Relaxed structures: P213 RuSi(100) on Pmc21 ScAlN2(010) [wurtzite (10-10)]

3 cells of RuSi(100) on 4 of ScAlN2(010), with [011] along [100]; the film is strained by −0.1% and −1.1% in the plane and +0.9% along its normal. The learned potential PET-MAD placed the film on the substrate, for up to three pairs of terminations. DFT then relaxed up to 6 Å on each side of the interface, with the rest of the substrate held and the rest of the film rigid, and the same atoms of each slab alone.

The interface (32 Al, 64 N, 60 Ru, 32 Sc and 60 Si atoms), relaxed in r2SCAN+rVV10:
248
Lattice="-6.6435 0 0 -3.3217 -9.8678 0 0 0 60.48" pbc="T T F"
N -6.65 -7.006 7.523
N -3.328 -7.006 7.523
Sc -6.649 -4.965 7.498
Sc -3.327 -4.965 7.498
N -6.65 -2.072 7.523
N -3.328 -2.072 7.523
Sc -6.649 -0.031 7.498
Sc -3.327 -0.031 7.498
Al -8.311 -7.435 8.36
Al -4.989 -7.435 8.36
Al -4.989 -2.501 8.36
Al -1.668 -2.501 8.36
N -8.311 -9.357 8.505
N -4.989 -9.357 8.505
N -4.989 -4.423 8.505
N -1.667 -4.423 8.505
N -8.31 -6.898 10.174
N -4.988 -6.898 10.174
N -4.988 -1.964 10.174
N -1.666 -1.964 10.174
Al -8.309 -5.023 10.294
Al -4.988 -5.023 10.294
Al -4.988 -0.09 10.294
Al -1.666 -0.09 10.294
N -6.648 -9.559 11.199
N -3.326 -9.559 11.199
Sc -6.647 -7.395 11.246
Sc -3.325 -7.395 11.246
N -6.648 -4.625 11.199
N -3.326 -4.625 11.199
Sc -6.647 -2.461 11.246
Sc -3.325 -2.461 11.246
Sc -6.644 -9.865 13.316
Sc -3.322 -9.865 13.316
Sc -6.644 -4.931 13.316
Sc -3.322 -4.931 13.316
N -6.644 -7.093 13.363
N -3.322 -7.093 13.363
N -6.644 -2.159 13.363
N -3.322 -2.159 13.363
Al -8.304 -7.493 14.291
Al -4.983 -7.493 14.291
Al -4.983 -2.559 14.291
Al -1.661 -2.559 14.291
N -8.304 -9.371 14.41
N -4.983 -9.371 14.41
N -4.983 -4.437 14.41
N -1.661 -4.437 14.41
N -8.304 -6.904 16.062
N -4.983 -6.904 16.062
N -4.983 -1.97 16.062
N -1.661 -1.97 16.062
Al -8.304 -5.026 16.181
Al -4.983 -5.026 16.181
Al -4.983 -0.092 16.181
Al -1.661 -0.092 16.181
N -6.644 -9.56 17.108
N -3.322 -9.56 17.108
N -6.644 -4.626 17.108
N -3.322 -4.626 17.108
Sc -6.644 -7.398 17.156
Sc -3.322 -7.398 17.156
Sc -6.644 -2.464 17.156
Sc -3.322 -2.464 17.156
Sc -6.644 -9.865 19.231
Sc -3.322 -9.865 19.231
Sc -6.644 -4.931 19.231
Sc -3.322 -4.931 19.231
N -6.644 -7.093 19.279
N -3.322 -7.093 19.279
N -6.644 -2.159 19.279
N -3.322 -2.159 19.279
Al -8.304 -7.493 20.206
Al -4.983 -7.493 20.206
Al -4.983 -2.559 20.206
Al -1.661 -2.559 20.206
N -8.304 -9.371 20.325
N -4.983 -9.371 20.325
N -4.983 -4.437 20.325
N -1.661 -4.437 20.325
N -8.304 -6.904 21.977
N -4.983 -6.904 21.977
N -4.983 -1.97 21.977
N -1.661 -1.97 21.977
Al -8.304 -5.026 22.096
Al -4.983 -5.026 22.096
Al -4.983 -0.092 22.096
Al -1.661 -0.092 22.096
N -6.644 -9.56 23.023
N -3.322 -9.56 23.023
N -6.644 -4.626 23.023
N -3.322 -4.626 23.023
Sc -6.644 -7.398 23.071
Sc -3.322 -7.398 23.071
Sc -6.644 -2.464 23.071
Sc -3.322 -2.464 23.071
Sc -9.938 -9.852 25.131
N -6.625 -2.156 25.145
Sc -3.306 -0.016 25.124
N -6.63 -7.072 25.164
N -3.306 -7.068 25.188
Sc -6.635 -4.942 25.155
Sc -3.305 -4.908 25.184
N -3.304 -2.195 25.199
Al -8.277 -7.449 26.099
Al -4.982 -7.449 26.099
Al -5.009 -2.592 26.089
Al -1.599 -2.598 26.085
N -8.266 -9.335 26.214
N -4.975 -9.333 26.176
N -4.993 -4.467 26.281
N -1.624 -4.469 26.306
N -5.064 -1.96 27.809
N -1.526 -1.968 27.801
N -8.249 -6.894 27.877
N -5.025 -6.902 27.89
Al -1.605 -0.112 27.902
Al -4.967 -0.114 27.953
Al -4.984 -5.009 28.115
Al -8.274 -4.995 28.165
Sc -3.303 -2.416 28.701
N -3.304 -9.578 28.801
N -6.57 -9.801 28.927
Sc -3.315 -7.404 28.875
N -3.334 -4.509 28.927
Sc -6.648 -7.604 28.951
Sc -6.636 -2.058 29.111
N -6.605 -4.593 29.197
Si -2.788 -0.466 30.727
Ru -3.689 -9.491 30.933
Si -6.11 -4.085 30.908
Ru -3.838 -3.15 31.039
Ru -7.121 -6.284 31.101
Si -2.668 -7.271 31.383
Si -5.453 -8.014 31.752
Si -2.206 -4.727 31.843
Si -5.496 -1.433 31.76
Ru -1.144 -2.314 31.904
Ru -7.683 -8.931 32.031
Ru -4.465 -5.68 32.051
Ru -3.569 -1.417 33.231
Ru -6.909 -4.612 33.314
Si -1.158 -0.362 33.298
Ru -3.582 -7.997 33.39
Si -7.759 -6.935 33.409
Si -4.515 -3.656 33.362
Si -8.391 -9.623 34.214
Si -5.063 -6.311 34.233
Si -1.762 -2.979 34.157
Ru -6.141 -2.132 34.336
Ru -6.13 -8.787 34.381
Ru -2.796 -5.46 34.386
Ru -3.682 -9.64 35.627
Ru -6.989 -6.329 35.603
Ru -3.682 -3.035 35.579
Si -2.802 -7.402 35.748
Si -6.123 -4.081 35.727
Si -2.789 -0.822 35.736
Si -5.536 -7.977 36.565
Si -2.214 -4.688 36.565
Si -5.536 -1.399 36.565
Ru -7.782 -8.841 36.719
Ru -4.46 -5.552 36.719
Ru -1.139 -2.263 36.719
Ru -3.602 -7.996 37.953
Ru -6.924 -4.707 37.953
Ru -3.603 -1.417 37.953
Si -7.807 -6.927 38.12
Si -4.486 -3.638 38.12
Si -1.164 -0.349 38.12
Si -8.386 -9.633 38.928
Si -5.064 -6.344 38.928
Si -1.742 -3.055 38.928
Ru -6.14 -8.766 39.094
Ru -2.818 -5.477 39.094
Ru -6.14 -2.188 39.094
Ru -3.673 -9.62 40.321
Ru -6.995 -6.331 40.321
Ru -3.673 -3.042 40.321
Si -2.796 -7.396 40.489
Si -6.118 -4.107 40.489
Si -2.796 -0.818 40.489
Si -5.536 -7.977 41.306
Si -2.214 -4.688 41.306
Si -5.536 -1.399 41.306
Ru -7.782 -8.841 41.46
Ru -4.46 -5.552 41.46
Ru -1.139 -2.263 41.46
Ru -3.602 -7.996 42.694
Ru -6.924 -4.707 42.694
Ru -3.603 -1.417 42.694
Si -7.807 -6.927 42.861
Si -4.486 -3.638 42.861
Si -1.164 -0.349 42.861
Si -8.386 -9.633 43.669
Si -5.064 -6.344 43.669
Si -1.742 -3.055 43.669
Ru -6.14 -8.766 43.835
Ru -2.818 -5.477 43.835
Ru -6.14 -2.188 43.835
Ru -3.673 -9.62 45.062
Ru -6.995 -6.331 45.062
Ru -3.673 -3.042 45.062
Si -2.796 -7.396 45.23
Si -6.118 -4.107 45.23
Si -2.796 -0.818 45.23
Si -5.536 -7.977 46.047
Si -2.214 -4.688 46.047
Si -5.536 -1.399 46.047
Ru -7.782 -8.841 46.2
Ru -4.46 -5.552 46.2
Ru -1.139 -2.263 46.2
Ru -3.602 -7.996 47.435
Ru -6.924 -4.707 47.435
Ru -3.603 -1.417 47.435
Si -7.807 -6.927 47.602
Si -4.486 -3.638 47.602
Si -1.164 -0.349 47.602
Si -8.384 -9.628 48.405
Si -5.062 -6.338 48.405
Si -1.741 -3.049 48.405
Ru -6.128 -8.751 48.566
Ru -2.806 -5.462 48.566
Ru -6.128 -2.173 48.566
Ru -3.694 -9.622 49.793
Ru -7.015 -6.333 49.793
Ru -3.694 -3.044 49.793
Si -2.834 -7.393 49.941
Si -6.156 -4.104 49.941
Si -2.834 -0.814 49.941
Ru -7.826 -8.874 50.819
Si -5.542 -7.973 50.815
Ru -4.504 -5.585 50.819
Si -2.22 -4.684 50.815
Ru -1.182 -2.295 50.819
Si -5.542 -1.395 50.815
Ru -3.504 -7.998 52.158
Ru -6.826 -4.708 52.158
Ru -3.504 -1.419 52.158
Si -7.84 -6.896 52.319
Si -4.518 -3.607 52.319
Si -1.196 -0.317 52.319
Si -8.48 -9.666 53.019
Ru -6.237 -8.558 53.05
Si -5.158 -6.377 53.019
Ru -2.915 -5.269 53.05
Si -1.836 -3.087 53.019
Ru -6.237 -1.98 53.05

The strained slab of P213 RuSi(100) alone (60 Ru and 60 Si atoms), relaxed in r2SCAN+rVV10:
120
Lattice="-6.6435 0 0 -3.3217 -9.8678 0 0 0 35.84" pbc="T T F"
Ru -3.841 -9.576 6.905
Ru -7.163 -6.287 6.905
Ru -3.841 -2.997 6.905
Si -2.715 -7.365 6.97
Si -6.036 -4.076 6.97
Si -2.715 -0.787 6.97
Si -5.51 -7.966 7.615
Si -2.188 -4.677 7.615
Si -5.51 -1.388 7.615
Ru -7.712 -8.954 7.855
Ru -4.39 -5.665 7.855
Ru -1.068 -2.376 7.855
Ru -3.55 -7.982 9.167
Si -7.777 -6.943 9.163
Ru -6.872 -4.693 9.167
Si -4.455 -3.654 9.163
Ru -3.55 -1.404 9.167
Si -1.133 -0.364 9.163
Si -8.355 -9.617 10.052
Si -5.034 -6.328 10.052
Si -1.712 -3.039 10.052
Ru -6.094 -8.779 10.214
Ru -2.772 -5.49 10.214
Ru -6.094 -2.2 10.214
Ru -3.647 -9.656 11.439
Ru -6.968 -6.367 11.439
Ru -3.647 -3.078 11.439
Si -2.764 -7.423 11.58
Si -6.085 -4.133 11.58
Si -2.764 -0.844 11.58
Si -5.502 -8.008 12.408
Si -2.181 -4.719 12.408
Si -5.502 -1.429 12.408
Ru -7.749 -8.872 12.562
Ru -4.427 -5.583 12.562
Ru -1.105 -2.294 12.562
Ru -3.569 -8.027 13.796
Ru -6.891 -4.737 13.796
Ru -3.569 -1.448 13.796
Si -7.774 -6.958 13.963
Si -4.452 -3.669 13.963
Si -1.13 -0.38 13.963
Si -8.352 -9.664 14.771
Si -5.031 -6.375 14.771
Si -1.709 -3.085 14.771
Ru -6.107 -8.797 14.938
Ru -2.785 -5.508 14.938
Ru -6.107 -2.219 14.938
Ru -3.64 -9.651 16.164
Ru -6.962 -6.362 16.164
Ru -3.64 -3.073 16.164
Si -2.763 -7.427 16.332
Si -6.085 -4.138 16.332
Si -2.763 -0.849 16.332
Si -5.502 -8.008 17.149
Si -2.181 -4.719 17.149
Si -5.502 -1.429 17.149
Ru -7.749 -8.872 17.303
Ru -4.427 -5.583 17.303
Ru -1.105 -2.294 17.303
Ru -3.569 -8.027 18.537
Ru -6.891 -4.737 18.537
Ru -3.569 -1.448 18.537
Si -7.774 -6.958 18.704
Si -4.452 -3.669 18.704
Si -1.13 -0.38 18.704
Si -8.352 -9.664 19.512
Si -5.031 -6.375 19.512
Si -1.709 -3.085 19.512
Ru -6.107 -8.797 19.678
Ru -2.785 -5.508 19.678
Ru -6.107 -2.219 19.678
Ru -3.64 -9.651 20.905
Ru -6.962 -6.362 20.905
Ru -3.64 -3.073 20.905
Si -2.763 -7.427 21.073
Si -6.085 -4.138 21.073
Si -2.763 -0.849 21.073
Si -5.502 -8.008 21.89
Si -2.181 -4.719 21.89
Si -5.502 -1.429 21.89
Ru -7.749 -8.872 22.044
Ru -4.427 -5.583 22.044
Ru -1.105 -2.294 22.044
Ru -3.569 -8.027 23.278
Ru -6.891 -4.737 23.278
Ru -3.569 -1.448 23.278
Si -7.774 -6.958 23.445
Si -4.452 -3.669 23.445
Si -1.13 -0.38 23.445
Si -8.351 -9.659 24.248
Si -5.029 -6.369 24.248
Si -1.707 -3.08 24.248
Ru -6.094 -8.782 24.409
Ru -2.772 -5.493 24.409
Ru -6.094 -2.204 24.409
Ru -3.66 -9.653 25.636
Ru -6.982 -6.364 25.636
Ru -3.66 -3.075 25.636
Si -2.801 -7.424 25.784
Si -6.122 -4.134 25.784
Si -2.801 -0.845 25.784
Ru -7.792 -8.905 26.662
Si -5.508 -8.004 26.658
Ru -4.471 -5.616 26.662
Si -2.186 -4.715 26.658
Ru -1.149 -2.326 26.662
Si -5.508 -1.426 26.658
Ru -3.471 -8.028 28.001
Ru -6.792 -4.739 28.001
Ru -3.471 -1.45 28.001
Si -7.806 -6.926 28.162
Si -4.485 -3.637 28.162
Si -1.163 -0.348 28.162
Si -8.446 -9.697 28.862
Ru -6.203 -8.589 28.893
Si -5.124 -6.407 28.862
Ru -2.882 -5.3 28.893
Si -1.803 -3.118 28.862
Ru -6.203 -2.01 28.893
